Relaxed structures from a DFT study of interstitial H in a stack of amorphous HfO2 between TiN(111) electrodes with 5.2 more O per nm²

They can include metastable forms and reference structures, such as a clean host or a free molecule. Learned potentials proposed many of the starting structures, and made any amorphous part.

A periodic cell (HHf53N45O118Ti60), relaxed in r2SCAN:
277
Lattice="10.79 0 0 0.415 10.782 0 -0.3295 0.1799 26.0816" pbc="T T T"
Ti 8.856 4.584 0.023
Ti 7.55 9.67 0.043
Ti 7.987 1.706 0.057
Ti 5.86 3.861 0.085
Ti 6.661 6.726 0.056
Ti 4.685 8.893 0.075
N 8.406 0.032 1.144
N 0.499 0.743 1.119
N 3.374 1.449 1.096
N 6.285 2.16 1.127
N 1.311 3.639 1.077
N 4.189 4.355 1.101
N 7.147 5.047 1.133
N 10.039 5.8 1.144
N 2.167 6.512 1.109
N 7.95 7.946 1.12
N 10.864 8.647 1.097
N 2.98 9.413 1.092
N 9.209 2.912 1.154
N 5.048 7.219 1.182
N 5.908 10.112 1.161
Ti 6.714 0.514 2.336
Ti 9.628 1.217 2.312
Ti 1.726 1.936 2.291
Ti 4.63 2.659 2.302
Ti 7.535 3.379 2.335
Ti 10.448 4.115 2.312
Ti 2.565 4.828 2.287
Ti 5.454 5.535 2.322
Ti 8.371 6.263 2.32
Ti 0.492 6.989 2.291
Ti 3.397 7.696 2.305
Ti 6.312 8.414 2.347
Ti 9.212 9.137 2.325
Ti 1.329 9.866 2.303
Ti 4.225 10.587 2.304
N 2.149 0.277 3.569
N 5.049 0.985 3.59
N 7.962 1.697 3.593
N 0.076 2.42 3.564
N 2.975 3.135 3.56
N 5.885 3.85 3.581
N 8.791 4.574 3.584
N 0.9 5.297 3.557
N 3.805 6.022 3.571
N 6.724 6.734 3.587
N 9.619 7.452 3.574
N 1.734 8.185 3.559
N 4.636 8.913 3.579
N 7.547 9.607 3.601
N 10.453 10.33 3.583
Ti 0.478 0.748 4.846
Ti 1.326 3.598 4.829
Ti 4.236 4.336 4.814
Ti 7.144 5.072 4.843
Ti 10.023 5.771 4.837
Ti 2.137 6.501 4.801
Ti 5.059 7.224 4.841
Ti 10.86 8.646 4.848
Ti 2.992 9.377 4.845
Ti 3.386 1.453 4.857
Ti 6.292 2.175 4.867
Ti 9.199 2.88 4.854
Ti 7.966 7.92 4.871
Ti 5.877 10.099 4.872
Ti 8.795 10.809 4.856
N 6.705 0.494 6.041
N 1.747 1.951 6.042
N 4.638 2.649 6.049
N 7.535 3.365 6.041
N 10.454 4.077 6.027
N 2.55 4.798 5.964
N 5.487 5.557 5.977
N 0.487 6.969 5.973
N 3.402 7.701 6.017
N 9.211 9.116 6.026
N 9.599 1.22 6.055
N 8.389 6.252 6.082
N 6.305 8.408 6.077
N 1.295 9.839 6.052
N 4.232 10.581 6.064
Ti 3.803 5.962 7.041
Ti 2.154 0.262 7.131
Ti 5.847 3.906 7.128
Ti 0.909 5.315 7.09
Ti 9.695 7.465 7.145
Ti 1.732 8.126 7.122
Ti 5.086 0.967 7.228
Ti 7.913 1.682 7.196
Ti 0.087 2.401 7.156
Ti 3.006 3.183 7.175
Ti 8.789 4.537 7.175
Ti 6.699 6.699 7.206
Ti 4.628 8.914 7.212
Ti 7.567 9.62 7.151
Ti 10.388 10.323 7.189
O 1.328 3.66 8.311
O 6.271 2.362 8.441
O 9.172 2.803 8.395
O 4.999 7.186 8.37
O 2.837 9.341 8.39
O 6.028 9.989 8.448
O 3.346 1.441 8.466
O 4.263 4.464 8.45
O 10.099 5.673 8.487
O 10.922 8.637 8.473
O 7.182 5.018 8.559
O 2.194 6.231 8.582
O 7.988 7.917 8.615
O 0.334 0.684 8.651
O 8.745 10.817 8.855
Hf 1.329 9.778 9.703
Hf 3.89 6.306 9.777
Hf 9.449 1.627 10.012
Hf 6.52 3.695 10.007
Hf 1.024 4.74 9.99
Hf 9.043 6.666 9.973
Hf 7.266 9.547 10.095
Hf 3.382 1.304 10.404
O 10.506 3.325 10.534
O 7.626 2.159 10.789
O 0.143 6.507 10.758
O 3.014 10.307 10.825
O 4.925 2.571 10.907
O 2.299 2.991 10.95
O 5.234 5.19 10.888
O 5.528 10.83 10.881
O 3.228 7.76 10.988
O 6.033 8.147 11.043
O 8.825 8.347 11.041
O 0.113 0.829 11.336
O 2.556 5.408 11.325
O 8.043 5.445 11.271
O 0.753 9.041 11.509
Hf 4.517 9.189 11.892
O 7.902 10.475 11.899
Hf 6.22 1.347 12.203
Hf 3.927 3.896 12.224
Hf 1.501 7.152 12.21
Hf 0.728 2.808 12.391
Hf 6.256 6.133 12.468
O 2.377 1.129 12.709
O 0.202 4.749 12.681
O 9.423 2.631 12.772
Hf 1.308 10.478 12.927
Hf 8.956 8.997 12.973
Hf 8.978 4.624 13.07
O 2.705 8.886 13.111
O 7.682 7.43 13.402
O 5.352 10.497 13.393
O 4.834 5.113 13.54
O 10.654 7.831 13.509
O 4.674 2.33 13.614
O 5.068 7.733 13.59
O 2.474 3.638 13.749
O 10.131 10.568 13.713
O 7.077 1.47 14.135
O 0.547 1.769 14.184
O 2.064 6.56 14.168
Hf 6.228 3.705 14.489
Hf 9.295 1.613 14.553
Hf 2.773 1.699 14.638
O 8.366 3.558 14.739
O 9.458 5.765 14.793
Hf 3.409 8.3 14.931
O 7.801 9.572 14.874
Hf 5.754 0.215 15.109
Hf 6.617 7.72 15.107
O 2.37 10.35 15.1
Hf 0.183 6.978 15.373
Hf 2.916 4.909 15.48
O 6.695 5.755 15.551
O 5.221 9.141 15.746
O 4.679 3.959 15.857
O 3.981 6.655 15.976
O 4.162 1.084 16.085
O 10.314 8.837 16.106
H 0.118 0.817 16.154
O 2.241 2.847 16.294
O 1.838 7.932 16.326
Hf 8.505 4.846 16.407
O 1.189 5.45 16.439
O 8.62 1.195 16.556
O 7.007 3.404 16.769
Hf 1.336 9.836 16.882
Hf 8.787 9.898 16.91
O 7.355 8.249 17.017
O 9.994 3.565 17.107
O 6.84 10.856 17.215
O 9.779 6.321 17.36
Hf 5.473 4.894 17.588
O 3.464 9.095 17.636
O 3.363 4.971 17.709
Hf 3.389 2.056 17.765
Hf 10.591 1.761 17.863
Hf 5.496 9.252 17.898
O 1.795 0.677 17.951
O 7.396 5.538 17.98
Hf 3.031 7.009 17.997
O 10.517 10.559 18.033
Hf 7.198 1.939 18.205
O 5.104 7.06 18.248
O 5.211 2.848 18.286
Hf 0.34 4.941 18.305
Hf 8.294 7.216 18.639
O 1.268 8.874 18.864
O 8.69 9.284 18.88
O 4.618 10.822 18.973
O 0.93 3.047 19.081
O 9.078 1.859 19.23
O 1.605 6.133 19.332
Hf 2.851 9.984 19.616
O 7.183 3.435 19.795
O 9.766 4.776 19.832
O 6.096 8.828 19.784
O 6.337 1.103 19.854
O 3.342 2.43 19.852
O 5.102 5.049 19.852
O 3.431 7.894 20.044
Hf 10.403 9.515 19.955
O 0.877 0.368 20.355
Hf 5.275 3.047 20.432
O 7.547 6.7 20.364
Hf 5.42 6.927 20.605
Hf 1.604 2.193 20.835
Hf 8.834 3.195 20.868
Hf 5.722 10.537 20.949
Hf 9.548 6.399 21.187
Hf 1.986 6.845 21.238
O 0.195 7.918 21.17
O 3.633 10.466 21.445
O -0.099 2.749 21.861
O 4.963 1.56 21.951
O 3.708 6.136 22.025
O 10.113 10.245 21.993
O 0.646 5.57 22.133
O 8.583 4.765 22.191
O 2.498 3.381 22.325
O 5.262 8.77 22.26
O 7.331 10.165 22.268
O 7.786 2.09 22.36
O 5.605 4.004 22.414
O 6.348 6.656 22.475
O 8.989 7.68 22.64
O 1.987 8.464 22.573
Hf 8.455 0.398 23.235
Hf 7.143 8.37 23.237
Hf 10.807 8.623 23.282
Hf 3.646 9.294 23.298
Hf 0.701 3.877 23.416
Hf 3.81 4.658 23.371
Hf 5.92 2.2 23.537
Hf 7.135 5.153 23.474
O 8.89 9.419 24.525
O 2.183 4.976 24.62
O 6.565 0.665 24.703
O 1.294 2.308 24.724
O 4.328 2.913 24.678
O 5.164 5.572 24.719
O 0.894 9.932 24.688
O 3.909 10.688 24.729
O 9.281 1.378 24.816
O 7.132 3.517 24.773
O 10.086 4.302 24.8
O 7.925 6.493 24.782
O 0.155 7.237 24.772
O 3.231 7.947 24.829
O 6.021 8.619 24.884
Ti 1.774 0.495 25.966
Ti 0.551 5.564 26.049
Ti 4.69 1.139 26.051
Ti 10.509 2.572 26.065
Ti 2.636 3.278 26.056
Ti 3.505 6.274 26.062
Ti 9.277 7.6 26.066
Ti 1.436 8.365 26.065
Ti 10.173 10.522 26.076

A periodic cell (HHf53N45O118Ti60, net moment 1 μB), relaxed in r2SCAN:
277
Lattice="10.79 0 0 0.415 10.782 0 -0.3295 0.1799 26.0816" pbc="T T T"
Ti 8.839 4.564 0.029
Ti 10.496 10.314 0.009
Ti 7.966 1.687 0.07
Ti 5.833 3.842 0.082
Ti 6.643 6.708 0.057
Ti 4.667 8.868 0.06
Ti 7.527 9.642 0.051
N 8.387 0.01 1.149
N 0.483 0.726 1.126
N 3.351 1.432 1.099
N 6.261 2.14 1.131
N 1.298 3.622 1.086
N 4.17 4.34 1.108
N 7.126 5.026 1.134
N 10.022 5.779 1.149
N 2.151 6.495 1.109
N 7.932 7.924 1.127
N 10.847 8.624 1.11
N 2.965 9.394 1.093
N 9.191 2.894 1.162
N 5.029 7.202 1.182
N 5.887 10.086 1.163
Ti 6.695 0.496 2.343
Ti 9.609 1.2 2.32
Ti 1.71 1.92 2.299
Ti 4.613 2.642 2.309
Ti 7.516 3.36 2.34
Ti 10.431 4.096 2.322
Ti 2.549 4.811 2.294
Ti 5.434 5.518 2.324
Ti 8.355 6.243 2.325
Ti 0.475 6.97 2.296
Ti 3.381 7.68 2.307
Ti 9.193 9.119 2.335
Ti 1.313 9.848 2.312
Ti 4.207 10.571 2.304
Ti 6.291 8.393 2.351
N 2.132 0.261 3.575
N 5.029 0.97 3.595
N 7.943 1.681 3.599
N 0.059 2.405 3.572
N 2.958 3.12 3.568
N 5.866 3.835 3.585
N 8.773 4.559 3.589
N 0.884 5.282 3.563
N 3.789 6.009 3.575
N 6.706 6.719 3.591
N 9.602 7.437 3.58
N 1.718 8.171 3.565
N 4.618 8.898 3.584
N 7.528 9.591 3.606
N 10.435 10.316 3.59
Ti 1.309 3.588 4.837
Ti 4.217 4.322 4.818
Ti 7.125 5.058 4.847
Ti 10.008 5.759 4.844
Ti 2.12 6.491 4.805
Ti 5.042 7.211 4.846
Ti 0.46 0.737 4.852
Ti 3.367 1.44 4.867
Ti 6.272 2.161 4.871
Ti 9.182 2.868 4.859
Ti 7.949 7.91 4.875
Ti 10.843 8.633 4.853
Ti 2.976 9.365 4.851
Ti 5.859 10.087 4.879
Ti 8.777 10.796 4.861
N 6.685 0.481 6.05
N 7.517 3.355 6.043
N 10.437 4.068 6.034
N 2.533 4.788 5.972
N 5.471 5.543 5.984
N 0.471 6.959 5.981
N 3.386 7.694 6.024
N 9.192 9.106 6.029
N 9.584 1.21 6.065
N 1.728 1.941 6.052
N 4.616 2.637 6.057
N 8.373 6.241 6.084
N 6.286 8.396 6.082
N 1.28 9.829 6.058
N 4.215 10.57 6.071
Ti 3.786 5.953 7.041
Ti 2.139 0.256 7.143
Ti 5.828 3.893 7.136
Ti 0.893 5.306 7.099
Ti 9.676 7.459 7.147
Ti 1.715 8.114 7.135
Ti 5.063 0.96 7.24
Ti 7.891 1.675 7.197
Ti 0.073 2.401 7.165
Ti 2.985 3.175 7.193
Ti 8.769 4.528 7.183
Ti 6.686 6.687 7.211
Ti 4.613 8.909 7.221
Ti 7.549 9.604 7.162
Ti 10.373 10.309 7.191
O 1.309 3.68 8.321
O 6.263 2.35 8.443
O 9.146 2.79 8.386
O 4.237 4.46 8.434
O 4.992 7.183 8.363
O 2.82 9.33 8.386
O 3.328 1.429 8.478
O 7.142 4.99 8.52
O 10.075 5.673 8.49
O 10.91 8.645 8.481
O 6.013 9.992 8.458
O 0.328 0.678 8.617
O 2.194 6.255 8.566
O 7.982 7.919 8.606
O 8.733 10.815 8.83
Hf 1.327 9.795 9.725
Hf 3.885 6.323 9.788
Hf 9.448 1.611 10.006
Hf 6.54 3.693 10.02
Hf 0.992 4.751 10.033
Hf 9.09 6.747 9.985
Hf 7.265 9.592 10.125
Hf 3.394 1.302 10.436
O 10.51 3.27 10.483
O 0.195 6.59 10.704
O 7.649 2.164 10.803
O 3.053 10.273 10.794
O 4.943 2.587 10.897
O 2.314 3.016 10.896
O 5.268 5.222 10.857
O 5.55 10.846 10.92
O 3.292 7.755 11.037
O 8.858 8.431 11.029
O 6.069 8.184 11.072
O 8.084 5.495 11.236
O 0.16 0.799 11.28
O 2.576 5.425 11.291
O 0.79 9.043 11.52
Hf 4.545 9.211 11.935
O 7.915 10.518 11.924
Hf 3.942 3.934 12.188
Hf 1.511 7.158 12.229
Hf 6.227 1.374 12.255
Hf 0.773 2.789 12.341
O 0.248 4.769 12.454
Hf 6.307 6.161 12.461
O 2.472 1.133 12.624
O 9.499 2.655 12.795
Hf 1.355 10.496 12.934
Hf 9.019 4.627 13.036
Hf 8.999 9.057 12.989
O 2.721 8.873 13.143
O 7.74 7.462 13.388
O 4.871 5.145 13.488
O 10.67 7.848 13.512
O 5.352 10.549 13.465
O 4.671 2.404 13.564
O 5.108 7.768 13.618
O 2.455 3.667 13.663
O 10.2 10.571 13.705
O 0.636 1.672 14.065
O 7.026 1.522 14.198
O 2.041 6.521 14.174
Hf 6.216 3.728 14.465
Hf 9.365 1.641 14.595
Hf 2.811 1.708 14.597
O 8.348 3.585 14.71
O 9.614 5.688 14.712
O 7.854 9.623 14.89
Hf 3.452 8.322 14.959
Hf 6.687 7.816 15.08
O 2.467 10.398 15.083
Hf 5.735 0.282 15.218
Hf 2.809 4.903 15.445
Hf 0.178 7.057 15.411
O 6.699 5.838 15.471
O 4.629 4.011 15.809
O 5.244 9.16 15.782
H 0.132 0.773 16.039
O 3.903 6.616 16.025
O 4.173 1.268 16.098
O 2.07 2.934 16.11
O 10.362 8.947 16.085
Hf 8.464 4.928 16.307
O 1.853 8.033 16.282
O 8.603 1.219 16.593
O 1.263 5.634 16.603
O 6.962 3.457 16.735
Hf 1.415 9.946 16.881
O 7.396 8.278 17.029
Hf 8.853 9.916 16.968
O 9.695 6.51 17.161
O 9.774 3.799 17.34
O 6.874 10.84 17.273
Hf 10.589 1.908 17.587
Hf 5.468 4.873 17.574
O 3.493 9.063 17.653
Hf 3.223 2.516 17.757
O 3.358 4.741 17.756
O 1.92 0.767 17.892
O 7.374 5.594 17.94
Hf 2.974 6.978 17.935
Hf 5.543 9.151 17.933
O 10.595 10.678 18.024
Hf 7.23 1.98 18.2
O 5.056 6.987 18.248
O 5.205 2.848 18.294
Hf 0.07 5.211 18.405
Hf 8.284 7.193 18.667
O 1.115 3.14 18.791
O 1.321 8.979 18.908
O 8.941 9.176 18.947
O 4.796 10.626 19.099
O 9.133 1.838 19.216
O 1.636 6.153 19.326
Hf 2.94 10.078 19.592
O 7.221 3.45 19.795
O 6.286 8.669 19.785
O 6.4 1.117 19.887
O 3.357 2.348 19.886
O 5.123 5.006 19.873
Hf 10.577 9.794 19.993
O 10.053 4.447 20.127
O 3.473 7.912 20.051
O 0.941 0.479 20.353
Hf 5.306 2.97 20.429
O 7.679 6.58 20.417
Hf 5.386 6.876 20.593
Hf 1.495 2.403 20.654
Hf 8.828 3.038 20.903
O 0.059 7.969 21.017
Hf 5.782 10.457 20.955
Hf 9.556 6.214 21.189
Hf 1.955 6.921 21.186
O 3.677 10.391 21.454
O 4.989 1.472 21.955
O -0.104 2.622 21.98
O 3.67 6.169 22.001
O 10.18 10.295 22.054
O 2.447 3.472 22.235
O 8.584 4.655 22.249
O 0.661 5.654 22.2
O 5.292 8.743 22.282
O 7.404 10.08 22.269
O 7.741 2.022 22.416
O 5.569 3.955 22.425
O 6.339 6.602 22.451
O 1.915 8.498 22.526
O 9.011 7.586 22.666
Hf 7.165 8.3 23.238
Hf 8.455 0.361 23.281
Hf 3.774 4.676 23.32
Hf 10.756 8.561 23.257
Hf 3.628 9.28 23.261
Hf 0.687 3.833 23.419
Hf 7.115 5.103 23.469
Hf 5.876 2.158 23.554
O 8.885 9.371 24.54
O 2.194 4.942 24.635
O 6.538 0.633 24.722
O 1.291 2.301 24.737
O 4.291 2.897 24.674
O 5.13 5.55 24.713
O 0.851 9.893 24.708
O 3.895 10.653 24.716
O 7.104 3.486 24.786
O 10.083 4.287 24.816
O 7.893 6.452 24.786
O 0.144 7.22 24.799
O 3.2 7.928 24.811
O 9.264 1.36 24.854
O 6.028 8.586 24.888
Ti 1.755 0.466 25.967
Ti 4.664 1.111 26.062
Ti 10.494 2.56 26.076
Ti 2.626 3.263 26.062
Ti 0.534 5.543 26.059
Ti 3.488 6.256 26.058
Ti 9.263 7.581 26.07
Ti 1.417 8.352 26.064

A periodic cell (HHf53N45O118Ti60, net moment 0.9 μB), relaxed in r2SCAN:
277
Lattice="10.79 0 0 0.415 10.782 0 -0.3295 0.1799 26.0816" pbc="T T T"
Ti 8.84 4.567 0.03
Ti 7.525 9.646 0.05
Ti 10.497 10.317 0.009
Ti 7.965 1.691 0.071
Ti 5.832 3.845 0.082
Ti 6.643 6.712 0.057
Ti 4.666 8.871 0.059
N 8.386 0.013 1.149
N 0.484 0.729 1.127
N 3.351 1.435 1.099
N 6.26 2.144 1.132
N 1.299 3.626 1.087
N 4.171 4.344 1.11
N 7.125 5.029 1.134
N 2.151 6.499 1.11
N 7.932 7.927 1.126
N 10.847 8.627 1.11
N 2.965 9.398 1.092
N 9.191 2.897 1.162
N 10.021 5.783 1.151
N 5.029 7.205 1.182
N 5.887 10.089 1.162
Ti 6.694 0.499 2.343
Ti 9.608 1.203 2.32
Ti 1.709 1.922 2.299
Ti 4.613 2.645 2.31
Ti 7.516 3.363 2.34
Ti 10.431 4.099 2.323
Ti 2.549 4.813 2.294
Ti 5.433 5.522 2.324
Ti 8.355 6.247 2.325
Ti 0.475 6.973 2.296
Ti 3.381 7.684 2.307
Ti 9.191 9.122 2.335
Ti 1.312 9.851 2.312
Ti 4.207 10.574 2.302
Ti 6.291 8.395 2.35
N 2.132 0.263 3.574
N 5.029 0.972 3.595
N 7.942 1.683 3.599
N 0.058 2.408 3.571
N 2.957 3.122 3.568
N 5.865 3.837 3.585
N 8.772 4.56 3.589
N 0.883 5.284 3.563
N 3.788 6.011 3.575
N 6.705 6.721 3.591
N 9.601 7.438 3.579
N 1.717 8.173 3.565
N 4.618 8.9 3.583
N 7.527 9.593 3.606
N 10.434 10.317 3.589
Ti 1.309 3.589 4.836
Ti 4.216 4.323 4.819
Ti 7.123 5.059 4.847
Ti 10.006 5.76 4.844
Ti 2.118 6.492 4.805
Ti 5.041 7.212 4.846
Ti 0.459 0.739 4.851
Ti 3.366 1.441 4.866
Ti 6.271 2.163 4.873
Ti 9.18 2.869 4.858
Ti 7.947 7.911 4.874
Ti 10.841 8.634 4.852
Ti 2.975 9.366 4.851
Ti 5.857 10.088 4.878
Ti 8.776 10.796 4.86
N 6.683 0.482 6.05
N 7.515 3.356 6.043
N 10.435 4.069 6.033
N 2.532 4.787 5.972
N 5.469 5.543 5.985
N 0.469 6.96 5.98
N 3.385 7.695 6.022
N 9.19 9.106 6.027
N 9.582 1.211 6.064
N 1.727 1.942 6.051
N 4.616 2.639 6.059
N 8.371 6.241 6.084
N 6.285 8.397 6.083
N 1.279 9.829 6.057
N 4.214 10.571 6.07
Ti 3.782 5.955 7.04
Ti 2.138 0.256 7.142
Ti 5.829 3.894 7.14
Ti 0.893 5.307 7.099
Ti 9.674 7.46 7.146
Ti 1.714 8.113 7.134
Ti 5.06 0.96 7.241
Ti 7.889 1.676 7.196
Ti 0.072 2.401 7.162
Ti 2.983 3.172 7.193
Ti 8.767 4.526 7.182
Ti 6.684 6.687 7.211
Ti 4.611 8.908 7.221
Ti 7.549 9.606 7.161
Ti 10.37 10.308 7.188
O 1.306 3.678 8.318
O 6.266 2.35 8.445
O 9.146 2.79 8.387
O 4.232 4.46 8.43
O 4.988 7.181 8.363
O 2.815 9.329 8.382
O 3.325 1.426 8.478
O 7.146 4.991 8.528
O 10.072 5.67 8.483
O 10.908 8.643 8.476
O 6.012 9.989 8.457
O 0.326 0.676 8.609
O 2.192 6.256 8.564
O 7.978 7.912 8.605
O 8.734 10.808 8.822
Hf 1.32 9.791 9.724
Hf 3.885 6.311 9.786
Hf 9.45 1.598 9.997
Hf 6.548 3.686 10.03
Hf 0.991 4.735 10.035
Hf 9.075 6.721 9.981
Hf 7.259 9.571 10.123
Hf 3.392 1.284 10.439
O 10.512 3.255 10.489
O 0.179 6.563 10.707
O 7.653 2.149 10.807
O 3.051 10.25 10.787
O 4.944 2.572 10.89
O 2.311 3.002 10.894
O 5.263 5.207 10.858
O 5.544 10.829 10.918
O 3.293 7.735 11.044
O 8.851 8.406 11.024
O 6.063 8.168 11.07
O 8.073 5.468 11.236
O 0.163 0.774 11.263
O 2.571 5.409 11.286
O 0.785 9.016 11.511
Hf 4.54 9.196 11.936
O 7.908 10.496 11.915
Hf 6.223 1.355 12.248
Hf 3.94 3.914 12.185
Hf 1.506 7.141 12.225
Hf 0.779 2.772 12.347
O 0.248 4.753 12.469
Hf 6.295 6.146 12.465
O 2.493 1.11 12.608
O 9.507 2.645 12.799
Hf 1.356 10.477 12.927
Hf 9.017 4.62 13.043
Hf 8.996 9.034 12.982
O 2.721 8.859 13.144
O 7.736 7.439 13.391
O 4.855 5.132 13.491
O 10.667 7.825 13.51
O 5.357 10.534 13.463
O 4.675 2.386 13.565
O 5.107 7.752 13.622
O 2.446 3.639 13.653
O 10.181 10.556 13.686
O 0.648 1.582 14.034
O 7.04 1.501 14.18
O 2.049 6.516 14.175
Hf 6.211 3.718 14.463
Hf 9.356 1.628 14.579
Hf 2.815 1.675 14.594
O 8.328 3.579 14.704
O 9.61 5.669 14.724
O 7.86 9.604 14.886
Hf 3.451 8.3 14.96
Hf 6.688 7.799 15.087
O 2.462 10.375 15.089
Hf 5.745 0.269 15.213
Hf 2.813 4.887 15.438
Hf 0.183 7.035 15.413
O 6.694 5.822 15.49
H 10.476 2.533 15.796
O 4.634 3.998 15.814
O 5.247 9.148 15.782
O 3.915 6.6 16.03
O 4.186 1.246 16.093
O 2.119 2.928 16.094
O 10.38 8.934 16.077
Hf 8.465 4.905 16.322
O 1.86 7.998 16.306
O 8.613 1.213 16.579
O 1.239 5.579 16.579
O 6.958 3.447 16.734
Hf 1.431 9.927 16.884
Hf 8.867 9.911 16.947
O 7.403 8.276 17.029
O 9.702 6.503 17.165
O 6.889 10.838 17.267
O 9.668 3.799 17.498
Hf 10.6 1.92 17.604
Hf 5.474 4.88 17.559
O 3.494 9.071 17.657
Hf 3.24 2.513 17.752
O 3.367 4.746 17.761
O 1.92 0.78 17.869
O 7.372 5.603 17.941
Hf 2.998 6.975 17.946
Hf 5.549 9.162 17.931
O 10.618 10.693 17.976
Hf 7.251 1.983 18.206
O 5.07 6.996 18.25
O 5.219 2.851 18.299
Hf 0.068 5.208 18.413
Hf 8.296 7.194 18.664
O 1.132 3.146 18.763
O 1.325 9.012 18.934
O 8.968 9.183 18.926
O 4.803 10.644 19.093
O 9.156 1.779 19.259
O 1.64 6.167 19.32
Hf 2.944 10.113 19.592
O 7.252 3.447 19.794
O 6.295 8.684 19.783
O 6.409 1.122 19.883
O 3.357 2.363 19.89
O 5.14 5.013 19.878
O 3.484 7.919 20.045
Hf 10.578 9.837 19.989
O 10.126 4.43 20.175
O 0.948 0.53 20.335
Hf 5.318 2.979 20.425
O 7.694 6.594 20.419
Hf 5.394 6.888 20.591
Hf 1.491 2.456 20.652
Hf 8.849 3.031 20.917
O 0.05 7.989 21.009
Hf 5.789 10.465 20.952
Hf 9.568 6.214 21.193
Hf 1.954 6.948 21.178
O 3.683 10.398 21.452
O 4.997 1.482 21.95
O -0.095 2.613 22.013
O 3.672 6.19 22
O 10.187 10.308 22.056
O 2.448 3.502 22.232
O 8.589 4.66 22.247
O 0.672 5.688 22.218
O 5.299 8.749 22.277
O 7.41 10.087 22.268
O 7.746 2.03 22.419
O 5.571 3.964 22.428
O 6.344 6.606 22.451
O 1.916 8.52 22.52
O 9.015 7.587 22.67
Hf 7.17 8.306 23.236
Hf 8.459 0.368 23.284
Hf 3.779 4.7 23.315
Hf 10.757 8.565 23.252
Hf 3.635 9.284 23.259
Hf 0.694 3.845 23.431
Hf 7.121 5.108 23.468
Hf 5.874 2.165 23.555
O 8.886 9.376 24.539
O 2.202 4.949 24.642
O 6.537 0.639 24.722
O 1.295 2.309 24.74
O 4.291 2.904 24.675
O 5.132 5.559 24.716
O 0.85 9.897 24.711
O 3.896 10.657 24.715
O 7.105 3.492 24.787
O 10.081 4.293 24.818
O 7.894 6.455 24.788
O 0.145 7.227 24.802
O 3.199 7.932 24.808
O 9.264 1.365 24.858
O 6.028 8.59 24.885
Ti 1.754 0.469 25.966
Ti 4.665 1.116 26.06
Ti 10.495 2.564 26.078
Ti 2.63 3.267 26.064
Ti 0.533 5.549 26.061
Ti 3.487 6.261 26.059
Ti 9.263 7.584 26.071
Ti 1.417 8.356 26.064
